Relaxed point defects in ZrO2 (Pca21)

Each is one defect in a periodic cell, named by the atoms that it adds and removes. Nearby atoms may have rearranged, and its site needn't be the most stable one. Unless it was free, the lattice is the bulk crystal's, which may come from another functional.

W in place of one Zr atom (O64WZr31, charge +2), loosely relaxed in HSE06:
96
Lattice="10.5737 0 0 5.2868 -10.1458 0 5.2868 0 -10.1966" pbc="T T T"
Zr 16.039 -8.962 -10.179
Zr 13.39 -6.257 -10.169
Zr 10.751 -3.915 -10.185
Zr 8.141 -1.232 -10.157
Zr 18.601 -6.249 -10.137
O 20.095 -9.899 -9.003
O 6.737 -0.128 -8.971
O 14.702 -9.987 -8.904
O 12.006 -5.262 -8.899
O 17.287 -5.227 -8.913
O 9.368 -4.901 -8.911
O 14.642 -4.898 -8.919
O 12.081 -0.136 -8.895
O 11.219 -8.001 -8.546
O 16.574 -7.909 -8.401
O 13.917 -7.277 -8.379
O 8.625 -7.245 -8.358
O 6.024 -2.85 -8.403
O 11.307 -2.857 -8.408
O 8.665 -2.196 -8.375
O 13.952 -2.156 -8.396
Zr 13.083 -8.972 -7.649
Zr 18.324 -8.906 -7.593
Zr 10.403 -6.257 -7.636
Zr 15.681 -6.249 -7.619
Zr 7.769 -3.877 -7.626
Zr 13.049 -3.866 -7.639
Zr 5.148 -1.194 -7.638
Zr 10.446 -1.189 -7.609
O 9.133 -9.972 -6.404
O 14.418 -9.959 -6.359
O 6.49 -5.237 -6.365
O 11.772 -5.233 -6.366
O 9.145 -4.902 -6.373
O 14.409 -4.893 -6.363
O 6.505 -0.169 -6.389
O 11.77 -0.152 -6.328
O 12.459 -7.908 -5.918
O 9.835 -7.288 -5.859
O 12.488 -2.845 -5.86
O 4.57 -2.191 -5.851
O 7.185 -7.926 -5.821
O 15.127 -7.275 -5.824
O 7.208 -2.864 -5.839
O 9.851 -2.2 -5.83
Zr 10.739 -8.96 -5.105
Zr 16.008 -8.948 -5.056
Zr 13.363 -6.259 -5.099
Zr 8.098 -6.249 -5.095
Zr 5.444 -3.868 -5.097
Zr 10.742 -3.882 -5.088
Zr 8.091 -1.184 -5.094
Zr 13.379 -1.181 -5.091
O 9.363 -9.959 -3.824
O 14.643 -9.978 -3.797
O 6.708 -5.256 -3.815
O 12.018 -5.246 -3.808
O 9.363 -4.902 -3.817
O 14.655 -4.891 -3.822
O 6.717 -0.171 -3.827
O 12.02 -0.185 -3.758
O 6.025 -7.938 -3.258
O 11.314 -7.927 -3.315
O 8.644 -7.28 -3.28
O 13.968 -7.286 -3.28
O 6.018 -2.876 -3.286
O 11.307 -2.873 -3.29
O 3.378 -2.221 -3.309
O 8.653 -2.203 -3.277
Zr 5.144 -6.23 -2.607
Zr 5.117 -1.198 -2.553
Zr 10.393 -1.212 -2.558
Zr 7.788 -8.951 -2.541
Zr 13.045 -8.948 -2.549
Zr 10.411 -6.258 -2.541
Zr 7.771 -3.89 -2.541
Zr 13.062 -3.893 -2.537
O 9.105 -10.017 -1.265
O 6.496 -5.312 -1.256
O 11.761 -5.238 -1.252
O 3.852 -5.03 -1.26
O 9.134 -4.905 -1.26
O 6.509 -0.182 -1.264
O 14.483 -9.9 -1.213
O 1.083 -0.08 -1.197
O 12.507 -7.919 -0.752
O 9.809 -7.318 -0.759
O 1.914 -2.843 -0.763
O 4.565 -2.259 -0.761
O 9.842 -2.193 -0.757
O 7.22 -2.889 -0.732
O 7.156 -8.049 -0.616
O 4.658 -7.499 -0.636
W 5.476 -8.987 -0.004
Zr 10.723 -3.871 0
Zr 8.097 -1.2 0.001

W in place of one Zr atom (O64WZr31, charge +1, atomic moments summing to 1 μB), loosely relaxed in HSE06:
96
Lattice="10.5737 0 0 5.2868 -10.1458 0 5.2868 0 -10.1966" pbc="T T T"
Zr 16.032 -8.961 -10.186
Zr 13.384 -6.251 -10.183
Zr 18.648 -6.272 -10.167
Zr 10.749 -3.892 -10.185
Zr 16.023 -3.881 -10.193
Zr 8.114 -1.207 -10.174
Zr 13.401 -1.173 -10.193
O 6.7 -0.155 -8.953
O 14.668 -9.978 -8.909
O 20.009 -9.891 -8.941
O 12.007 -5.26 -8.904
O 17.295 -5.239 -8.92
O 9.374 -4.898 -8.912
O 14.645 -4.899 -8.918
O 12.042 -0.157 -8.906
O 11.224 -8.004 -8.518
O 16.573 -7.926 -8.398
O 13.91 -7.282 -8.391
O 8.629 -7.245 -8.362
O 6.012 -2.86 -8.395
O 11.298 -2.864 -8.391
O 8.649 -2.196 -8.385
O 13.943 -2.168 -8.392
Zr 13.07 -8.977 -7.648
Zr 18.338 -8.935 -7.624
Zr 10.4 -6.257 -7.638
Zr 15.687 -6.257 -7.633
Zr 7.764 -3.884 -7.636
Zr 13.05 -3.872 -7.639
Zr 5.128 -1.178 -7.65
Zr 10.427 -1.187 -7.625
O 9.133 -9.974 -6.378
O 14.414 -9.966 -6.362
O 6.487 -5.243 -6.368
O 11.771 -5.237 -6.37
O 9.139 -4.903 -6.371
O 14.413 -4.896 -6.365
O 6.498 -0.171 -6.382
O 11.774 -0.164 -6.348
O 12.463 -7.912 -5.914
O 9.845 -7.288 -5.853
O 12.495 -2.855 -5.85
O 7.201 -7.932 -5.831
O 15.129 -7.283 -5.843
O 7.215 -2.87 -5.833
O 4.572 -2.2 -5.846
O 9.853 -2.201 -5.835
Zr 10.741 -8.961 -5.096
Zr 16.022 -8.95 -5.078
Zr 8.093 -6.255 -5.093
Zr 13.374 -6.259 -5.103
Zr 5.448 -3.878 -5.09
Zr 10.742 -3.883 -5.09
Zr 8.096 -1.189 -5.087
Zr 13.387 -1.188 -5.09
O 9.372 -9.964 -3.816
O 14.66 -9.975 -3.802
O 6.72 -5.25 -3.812
O 12.018 -5.245 -3.816
O 9.37 -4.897 -3.817
O 14.659 -4.901 -3.813
O 6.731 -0.164 -3.821
O 12.025 -0.182 -3.781
O 6.022 -7.934 -3.289
O 11.313 -7.927 -3.309
O 8.647 -7.274 -3.281
O 13.954 -7.286 -3.304
O 6.02 -2.866 -3.286
O 11.306 -2.864 -3.291
O 3.38 -2.216 -3.299
O 8.659 -2.197 -3.272
Zr 5.135 -6.257 -2.562
Zr 7.777 -8.954 -2.545
Zr 13.062 -8.948 -2.538
Zr 10.411 -6.258 -2.542
Zr 7.77 -3.883 -2.538
Zr 13.06 -3.893 -2.543
Zr 5.126 -1.191 -2.546
Zr 10.412 -1.192 -2.542
O 9.123 -9.995 -1.266
O 6.499 -5.271 -1.261
O 11.773 -5.241 -1.264
O 3.853 -4.97 -1.26
O 9.139 -4.897 -1.262
O 6.515 -0.178 -1.267
O 14.486 -9.901 -1.218
O 1.145 -0.085 -1.231
O 12.475 -7.924 -0.751
O 9.809 -7.306 -0.754
O 1.916 -2.845 -0.762
O 7.144 -7.992 -0.679
O 4.58 -7.411 -0.724
O 7.222 -2.87 -0.726
O 4.564 -2.229 -0.749
O 9.856 -2.19 -0.743
W 5.488 -8.958 -0.003

W in place of one Zr atom (O64WZr31, atomic moments summing to 1.9 μB), loosely relaxed in HSE06:
96
Lattice="10.5737 0 0 5.2868 -10.1458 0 5.2868 0 -10.1966" pbc="T T T"
W 10.784 -8.986 -10.165
Zr 16.025 -8.965 -10.193
Zr 13.368 -6.266 -10.188
Zr 18.683 -6.285 -10.176
Zr 10.744 -3.887 -10.181
Zr 16.027 -3.895 -10.186
Zr 8.103 -1.195 -10.188
Zr 13.4 -1.172 -10.193
O 14.643 -9.97 -8.917
O 19.943 -9.922 -8.933
O 12.015 -5.245 -8.908
O 17.298 -5.248 -8.913
O 9.375 -4.894 -8.903
O 14.651 -4.896 -8.911
O 6.686 -0.172 -8.929
O 12.008 -0.177 -8.915
O 11.286 -7.942 -8.492
O 16.574 -7.94 -8.394
O 8.636 -7.253 -8.35
O 13.929 -7.281 -8.389
O 6.004 -2.866 -8.383
O 11.292 -2.867 -8.377
O 8.641 -2.198 -8.381
O 13.936 -2.182 -8.385
Zr 13.053 -8.964 -7.649
Zr 18.337 -8.956 -7.643
Zr 10.409 -6.259 -7.643
Zr 15.695 -6.256 -7.642
Zr 7.761 -3.89 -7.637
Zr 13.052 -3.88 -7.638
Zr 5.115 -1.177 -7.649
Zr 10.409 -1.184 -7.638
O 9.131 -9.975 -6.372
O 14.415 -9.968 -6.369
O 6.487 -5.249 -6.361
O 11.776 -5.242 -6.366
O 9.135 -4.899 -6.36
O 14.418 -4.898 -6.359
O 6.492 -0.172 -6.373
O 11.777 -0.174 -6.36
O 12.479 -7.921 -5.886
O 7.208 -7.94 -5.84
O 9.856 -7.283 -5.845
O 15.133 -7.284 -5.847
O 7.214 -2.872 -5.829
O 12.499 -2.865 -5.836
O 4.57 -2.206 -5.837
O 9.857 -2.201 -5.834
Zr 10.74 -8.959 -5.089
Zr 16.027 -8.956 -5.09
Zr 8.093 -6.26 -5.088
Zr 13.385 -6.26 -5.091
Zr 5.451 -3.889 -5.08
Zr 10.74 -3.885 -5.087
Zr 8.098 -1.19 -5.089
Zr 13.388 -1.189 -5.086
O 9.375 -9.975 -3.82
O 14.661 -9.974 -3.815
O 6.734 -5.247 -3.808
O 12.019 -5.248 -3.817
O 9.377 -4.9 -3.811
O 14.667 -4.911 -3.802
O 6.735 -0.168 -3.819
O 12.017 -0.18 -3.797
O 6.017 -7.93 -3.314
O 11.308 -7.936 -3.298
O 8.658 -7.284 -3.291
O 13.944 -7.29 -3.296
O 6.015 -2.863 -3.283
O 11.302 -2.868 -3.281
O 3.373 -2.215 -3.287
O 8.657 -2.2 -3.276
Zr 13.071 -8.959 -2.535
Zr 7.754 -8.949 -2.537
Zr 5.129 -6.284 -2.514
Zr 10.411 -6.263 -2.54
Zr 7.769 -3.885 -2.536
Zr 13.059 -3.898 -2.539
Zr 5.125 -1.185 -2.545
Zr 10.418 -1.18 -2.536
O 9.137 -9.979 -1.27
O 14.472 -9.943 -1.251
O 11.777 -5.252 -1.267
O 6.493 -5.245 -1.259
O 3.851 -4.926 -1.254
O 9.134 -4.904 -1.261
O 6.512 -0.181 -1.27
O 1.205 -0.161 -1.231
O 7.167 -7.942 -0.754
O 12.482 -7.944 -0.739
O 4.559 -7.331 -0.709
O 9.83 -7.294 -0.745
O 1.925 -2.869 -0.741
O 7.214 -2.864 -0.729
O 4.566 -2.212 -0.74
O 9.856 -2.207 -0.738

W in place of one Zr atom (O64WZr31, charge -1, atomic moments summing to 2.8 μB), relaxed in HSE06:
96
Lattice="10.5737 0 0 5.2868 -10.1458 0 5.2868 0 -10.1966" pbc="T T T"
Zr 16.017 -8.95 -10.195
Zr 18.715 -6.303 -10.187
W 10.984 -8.884 -10
O 19.975 -9.948 -8.967
O 14.656 -9.972 -8.932
O 12.012 -5.257 -8.904
O 17.306 -5.261 -8.917
O 9.371 -4.877 -8.91
O 14.659 -4.887 -8.91
O 6.738 -0.207 -8.876
O 12.018 -0.175 -8.926
O 16.582 -7.949 -8.381
O 13.935 -7.273 -8.395
O 6.012 -2.875 -8.385
O 11.309 -2.868 -8.396
O 8.656 -2.204 -8.393
O 13.945 -2.194 -8.365
O 8.639 -7.241 -8.344
O 11.26 -7.95 -8.17
Zr 18.37 -8.963 -7.674
Zr 5.123 -1.169 -7.668
Zr 10.417 -1.187 -7.662
Zr 13.071 -8.947 -7.616
Zr 15.71 -6.26 -7.648
Zr 10.396 -6.219 -7.604
Zr 7.763 -3.887 -7.65
Zr 13.06 -3.882 -7.633
O 9.153 -9.966 -6.387
O 14.443 -9.978 -6.386
O 6.49 -5.254 -6.363
O 9.129 -4.892 -6.353
O 14.429 -4.898 -6.36
O 6.509 -0.185 -6.356
O 11.801 -0.186 -6.385
O 11.786 -5.236 -6.347
O 15.151 -7.284 -5.854
O 9.868 -2.207 -5.862
O 7.235 -7.955 -5.846
O 12.539 -7.962 -5.776
O 9.869 -7.251 -5.78
O 7.217 -2.877 -5.839
O 12.506 -2.869 -5.832
O 4.576 -2.203 -5.836
Zr 10.751 -8.954 -5.1
Zr 16.043 -8.969 -5.118
Zr 8.093 -6.273 -5.077
Zr 13.405 -6.26 -5.071
Zr 5.456 -3.888 -5.084
Zr 10.74 -3.869 -5.066
Zr 8.105 -1.193 -5.101
Zr 13.396 -1.185 -5.105
O 14.667 -9.969 -3.857
O 9.368 -9.97 -3.833
O 6.744 -5.239 -3.812
O 12.027 -5.25 -3.812
O 9.384 -4.91 -3.812
O 14.675 -4.915 -3.803
O 6.727 -0.193 -3.817
O 12.011 -0.186 -3.832
O 11.28 -7.953 -3.281
O 6.017 -7.937 -3.333
O 8.645 -7.277 -3.268
O 13.942 -7.281 -3.27
O 6.009 -2.866 -3.288
O 11.298 -2.874 -3.274
O 3.364 -2.209 -3.296
O 8.668 -2.237 -3.339
Zr 7.741 -8.968 -2.551
Zr 7.775 -3.88 -2.55
Zr 5.119 -1.182 -2.553
Zr 13.053 -8.98 -2.545
Zr 5.133 -6.31 -2.493
Zr 10.42 -6.268 -2.546
Zr 13.062 -3.893 -2.537
Zr 10.4 -1.16 -2.518
O 14.271 -10.14 -1.397
O 9.115 -9.97 -1.28
O 11.794 -5.258 -1.273
O 6.505 -5.236 -1.261
O 3.86 -4.911 -1.259
O 9.147 -4.891 -1.27
O 1.197 -0.171 -1.272
O 6.424 -0.166 -1.265
O 7.254 -7.898 -0.774
O 7.207 -2.865 -0.752
O 12.511 -7.963 -0.728
O 4.607 -7.297 -0.707
O 9.876 -7.257 -0.729
O 1.936 -2.876 -0.738
O 4.558 -2.211 -0.748
O 9.864 -2.237 -0.733
Zr 8.107 -6.231 -0.001
Zr 5.453 -3.885 0
Zr 10.757 -3.897 0
Zr 2.803 -1.18 -0.01
Zr 8.099 -1.184 -0.005

W in place of one Zr atom (O64WZr31, charge -2, atomic moments summing to 1.9 μB), relaxed in HSE06:
96
Lattice="10.5737 0 0 5.2868 -10.1458 0 5.2868 0 -10.1966" pbc="T T T"
Zr 13.366 -6.305 -10.157
Zr 18.728 -6.31 -10.179
Zr 10.728 -3.869 -10.191
Zr 16.035 -3.905 -10.19
W 11.186 -8.843 -9.931
O 14.666 -9.994 -8.97
O 20.003 -9.939 -8.985
O 11.993 -5.282 -8.887
O 17.303 -5.271 -8.917
O 9.361 -4.868 -8.904
O 14.65 -4.874 -8.904
O 6.686 -0.33 -8.865
O 12.027 -0.176 -8.941
O 16.57 -7.963 -8.376
O 5.992 -2.915 -8.363
O 11.313 -2.879 -8.389
O 8.66 -2.214 -8.402
O 13.94 -2.194 -8.362
O 8.613 -7.218 -8.325
O 13.941 -7.211 -8.335
O 11.145 -8.006 -8.022
Zr 18.388 -8.967 -7.693
Zr 13 -8.93 -7.702
Zr 7.756 -3.879 -7.651
Zr 5.113 -1.173 -7.672
Zr 10.41 -1.186 -7.673
Zr 15.713 -6.254 -7.643
Zr 10.38 -6.206 -7.583
Zr 13.062 -3.898 -7.634
O 9.161 -9.966 -6.401
O 14.458 -9.987 -6.429
O 6.513 -0.188 -6.357
O 11.82 -0.201 -6.411
O 6.494 -5.256 -6.347
O 11.789 -5.235 -6.335
O 9.126 -4.885 -6.346
O 14.434 -4.89 -6.345
O 7.247 -7.968 -5.863
O 9.874 -2.21 -5.866
O 15.163 -7.274 -5.844
O 7.221 -2.874 -5.835
O 12.511 -2.877 -5.83
O 4.579 -2.209 -5.82
O 12.546 -7.952 -5.731
O 9.865 -7.224 -5.746
Zr 16.032 -8.982 -5.17
Zr 10.769 -8.939 -5.122
Zr 8.086 -6.276 -5.076
Zr 5.461 -3.895 -5.064
Zr 10.745 -3.868 -5.058
Zr 8.11 -1.173 -5.129
Zr 13.404 -1.193 -5.123
Zr 13.425 -6.265 -5.049
O 9.37 -9.975 -3.863
O 14.661 -9.963 -3.883
O 11.995 -0.21 -3.855
O 12.038 -5.25 -3.799
O 6.767 -5.236 -3.787
O 9.393 -4.905 -3.801
O 14.706 -4.931 -3.779
O 6.725 -0.193 -3.827
O 6.004 -7.943 -3.412
O 11.272 -7.958 -3.26
O 8.657 -7.282 -3.293
O 6.012 -2.86 -3.281
O 11.298 -2.877 -3.268
O 3.36 -2.212 -3.3
O 8.672 -2.231 -3.347
O 13.953 -7.276 -3.218
Zr 7.734 -8.974 -2.618
Zr 13.048 -8.982 -2.558
Zr 5.116 -1.176 -2.569
Zr 10.407 -6.268 -2.536
Zr 7.785 -3.872 -2.527
Zr 13.069 -3.895 -2.522
Zr 10.396 -1.152 -2.527
Zr 5.182 -6.355 -2.441
O 8.978 -0.006 -1.429
O 9.109 -9.945 -1.314
O 11.783 -5.26 -1.266
O 9.128 -4.917 -1.257
O 6.422 -0.165 -1.278
O 1.196 -0.125 -1.276
O 6.487 -5.183 -1.245
O 3.852 -4.919 -1.247
O 7.167 -7.782 -1.012
O 4.551 -2.202 -0.762
O 12.524 -7.969 -0.721
O 9.854 -7.274 -0.705
O 1.93 -2.866 -0.738
O 7.209 -2.842 -0.739
O 9.867 -2.242 -0.744
O 4.661 -7.281 -0.626
Zr 10.735 -8.961 -0.007
Zr 8.12 -1.167 -0.007
Zr 2.796 -1.14 -0.024

W in place of one Zr atom (O64WZr31, charge -3, atomic moments summing to 1 μB), loosely relaxed in HSE06:
96
Lattice="10.5737 0 0 5.2868 -10.1458 0 5.2868 0 -10.1966" pbc="T T T"
Zr 13.205 -6.438 -10.007
W 11.032 -8.467 -9.73
O 14.63 -9.948 -8.974
O 19.935 -9.84 -8.979
O 9.353 -4.853 -8.953
O 11.994 -0.155 -8.967
O 6.679 -0.127 -8.958
O 17.29 -5.239 -8.918
O 12.011 -5.142 -8.859
O 14.652 -4.867 -8.89
O 16.535 -7.945 -8.37
O 6.005 -2.841 -8.379
O 11.31 -2.823 -8.394
O 8.634 -2.171 -8.391
O 13.95 -2.128 -8.376
O 8.595 -7.194 -8.32
O 13.878 -7.152 -8.143
Zr 18.358 -8.952 -7.705
O 11.069 -8.253 -7.679
Zr 10.452 -6.29 -7.672
Zr 7.775 -3.869 -7.665
Zr 10.401 -1.158 -7.692
Zr 5.142 -1.093 -7.722
Zr 13.029 -8.944 -7.627
Zr 15.718 -6.221 -7.63
Zr 13.097 -3.843 -7.636
O 9.17 -9.954 -6.411
O 14.49 -9.973 -6.412
O 11.837 -5.275 -6.354
O 6.519 -5.243 -6.36
O 9.166 -4.882 -6.397
O 6.573 -0.27 -6.362
O 11.831 -0.191 -6.443
O 14.467 -4.846 -6.347
O 7.256 -7.958 -5.861
O 4.595 -2.188 -5.852
O 9.887 -2.21 -5.865
O 15.199 -7.227 -5.797
O 7.251 -2.905 -5.817
O 12.515 -2.88 -5.827
O 9.887 -7.189 -5.69
O 12.61 -8.017 -5.63
Zr 16.043 -8.97 -5.169
Zr 10.779 -8.932 -5.165
Zr 8.111 -6.259 -5.096
Zr 13.425 -6.242 -5.076
Zr 5.471 -3.865 -5.083
Zr 10.749 -3.907 -5.097
Zr 8.129 -1.192 -5.113
Zr 13.418 -1.179 -5.144
O 9.374 -9.97 -3.882
O 14.663 -9.963 -3.883
O 11.996 -0.181 -3.923
O 6.75 -5.243 -3.793
O 12.023 -5.248 -3.812
O 9.378 -4.911 -3.829
O 14.684 -4.907 -3.808
O 6.724 -0.188 -3.835
O 5.986 -7.954 -3.395
O 8.612 -7.271 -3.259
O 5.996 -2.858 -3.283
O 11.285 -2.885 -3.278
O 3.356 -2.202 -3.315
O 8.654 -2.243 -3.329
O 11.236 -7.97 -3.223
O 13.927 -7.243 -3.233
Zr 7.705 -9.005 -2.607
Zr 13.044 -8.957 -2.576
Zr 5.124 -1.159 -2.582
Zr 5.156 -6.313 -2.511
Zr 10.345 -6.276 -2.509
Zr 7.789 -3.897 -2.511
Zr 13.046 -3.883 -2.543
Zr 10.406 -1.157 -2.529
O 14.292 -10.116 -1.433
O 1.351 -0.342 -1.41
O 9.148 -9.922 -1.315
O 11.779 -5.29 -1.265
O 3.846 -4.899 -1.282
O 9.153 -4.866 -1.278
O 6.447 -0.162 -1.294
O 6.459 -5.219 -1.231
O 7.055 -7.897 -0.962
O 4.547 -2.179 -0.764
O 12.489 -7.945 -0.715
O 4.559 -7.303 -0.748
O 1.945 -2.93 -0.709
O 7.208 -2.83 -0.748
O 9.874 -2.208 -0.722
O 9.76 -7.273 -0.646
Zr 2.765 -1.142 -0.064
Zr 10.723 -8.952 -0.032
Zr 13.415 -6.257 -0.007
Zr 5.445 -3.853 0
Zr 10.717 -3.917 -0.007
Zr 8.117 -1.135 -0.035

W in place of one Zr atom (O64WZr31, charge -4), loosely relaxed in HSE06:
96
Lattice="10.5737 0 0 5.2868 -10.1458 0 5.2868 0 -10.1966" pbc="T T T"
Zr 18.722 -6.267 -10.196
Zr 13.156 -6.487 -9.96
W 11.052 -8.348 -9.673
O 14.619 -9.951 -8.977
O 19.849 -9.835 -8.976
O 9.338 -4.845 -8.958
O 11.957 -0.168 -8.972
O 6.654 -0.123 -8.963
O 17.281 -5.235 -8.924
O 11.999 -5.118 -8.864
O 14.653 -4.848 -8.879
O 16.512 -7.954 -8.372
O 6.006 -2.829 -8.377
O 11.309 -2.82 -8.391
O 8.631 -2.168 -8.382
O 13.949 -2.126 -8.377
O 8.526 -7.168 -8.273
O 13.901 -7.138 -8.104
Zr 18.332 -8.96 -7.711
Zr 10.448 -6.337 -7.699
Zr 7.775 -3.871 -7.668
Zr 10.396 -1.161 -7.698
Zr 5.135 -1.058 -7.745
Zr 13.047 -8.943 -7.628
O 11.079 -8.314 -7.631
Zr 15.723 -6.21 -7.634
Zr 13.098 -3.846 -7.642
O 9.17 -9.95 -6.413
O 14.504 -9.977 -6.409
O 11.854 -5.286 -6.355
O 6.522 -5.238 -6.362
O 9.163 -4.867 -6.389
O 6.586 -0.29 -6.36
O 11.834 -0.196 -6.448
O 14.478 -4.838 -6.344
O 7.253 -7.962 -5.854
O 4.598 -2.182 -5.852
O 9.892 -2.212 -5.859
O 15.209 -7.218 -5.786
O 7.255 -2.908 -5.811
O 12.518 -2.881 -5.826
O 9.891 -7.195 -5.691
O 12.63 -8.026 -5.614
Zr 16.048 -8.97 -5.171
Zr 10.79 -8.937 -5.177
Zr 8.122 -6.257 -5.107
Zr 13.43 -6.237 -5.083
Zr 5.475 -3.854 -5.088
Zr 10.753 -3.922 -5.109
Zr 8.133 -1.195 -5.114
Zr 13.423 -1.178 -5.145
O 9.386 -9.979 -3.89
O 14.662 -9.961 -3.884
O 11.992 -0.183 -3.933
O 6.756 -5.24 -3.8
O 12.029 -5.249 -3.813
O 9.384 -4.913 -3.833
O 14.686 -4.902 -3.811
O 6.728 -0.191 -3.836
O 5.982 -7.948 -3.408
O 8.622 -7.268 -3.277
O 5.994 -2.859 -3.282
O 11.283 -2.891 -3.276
O 3.355 -2.205 -3.316
O 8.652 -2.245 -3.327
O 11.241 -7.97 -3.225
O 13.929 -7.239 -3.227
Zr 7.702 -8.992 -2.601
Zr 13.044 -8.956 -2.581
Zr 5.121 -1.161 -2.579
Zr 5.164 -6.306 -2.529
Zr 10.341 -6.278 -2.5
Zr 7.795 -3.902 -2.505
Zr 13.044 -3.886 -2.537
Zr 10.408 -1.158 -2.531
O 14.287 -10.121 -1.442
O 1.368 -0.38 -1.436
O 9.154 -9.932 -1.319
O 11.791 -5.297 -1.263
O 3.852 -4.901 -1.285
O 9.181 -4.84 -1.292
O 6.447 -0.159 -1.3
O 6.457 -5.218 -1.242
O 7.091 -7.939 -0.991
O 4.58 -7.296 -0.763
O 7.205 -2.828 -0.751
O 4.543 -2.181 -0.76
O 12.496 -7.952 -0.707
O 9.764 -7.28 -0.666
O 1.948 -2.937 -0.702
O 9.876 -2.197 -0.713
Zr 2.746 -1.127 -0.061
Zr 10.709 -8.952 -0.042
Zr 5.446 -3.86 0
Zr 10.715 -3.917 -0.007
Zr 8.11 -1.124 -0.032
